Relaxed point defects in BaZrO3 (Pm-3m)

Each is one defect in a periodic cell, named by the atoms that it adds and removes. Nearby atoms may have rearranged, and its site needn't be the most stable one. Unless it was free, the lattice is the bulk crystal's, which may come from another functional.

One interstitial Ba atom (Ba13O36Zr12, charge +2), loosely relaxed in r2SCAN:
61
Lattice="4.2051 8.4102 4.2051 4.2051 4.2051 -8.4102 -4.2051 8.4102 -4.2051" pbc="T T T"
O 0.027 10.674 -10.679
Ba 0.045 12.627 -8.476
Ba 0.031 8.383 -8.408
O 2.076 10.438 -8.422
O -2.077 10.512 -8.414
O 2.034 14.795 -8.412
O 4.249 6.133 -6.498
O -1.882 8.415 -6.479
O 6.137 12.615 -6.476
Zr 2.132 10.518 -6.359
O 4.217 10.474 -6.408
Zr -2.013 10.591 -6.381
O 0.06 10.557 -6.36
O 4.208 14.768 -6.406
O 0.036 6.324 -6.298
Zr 2.101 6.362 -6.256
O 2.163 12.618 -6.335
O 0.035 14.733 -6.304
Zr 2.113 14.73 -6.332
O 2.169 8.414 -6.248
O 2.16 16.817 -6.229
Ba 0.041 4.232 -4.218
O -1.87 6.163 -4.204
O 2.17 6.375 -4.199
Ba -2.802 8.435 -4.209
Ba 0.355 8.447 -4.18
Ba 4.233 8.432 -4.171
O 6.108 10.356 -4.21
O 2.133 10.514 -4.209
O -1.821 10.666 -4.211
Ba 0.042 12.597 -4.244
Ba 3.92 12.579 -4.243
Ba 7.077 12.603 -4.215
O 2.123 14.654 -4.219
O 6.135 14.865 -4.212
O 2.142 4.211 -2.193
O 2.132 12.617 -2.169
Zr 2.171 14.669 -2.162
O -2.076 4.206 -2.108
Zr 2.161 6.299 -2.085
O 2.09 8.411 -2.076
O 4.214 10.446 -2.072
Zr 2.141 10.512 -2.059
O -2.081 12.616 -2.108
Zr -1.999 6.245 -2.036
O 0.068 6.237 -2.026
O -1.847 8.412 -1.954
Zr 6.288 10.436 -2.034
Zr -2.004 10.582 -2.023
O 0.057 10.577 -1.997
O 0.042 1.958 -1.939
O 6.144 12.615 -1.941
O 0.029 14.873 -1.926
Ba 0.029 4.12 -0.011
O 2.23 6.226 -0.007
Ba 0.03 8.408 0
O 2.213 10.588 0.004
Ba 0.043 12.698 0.005
Ba 4.233 8.392 0.065
Zr 2.073 6.244 2.014
Zr 2.07 10.579 2.03
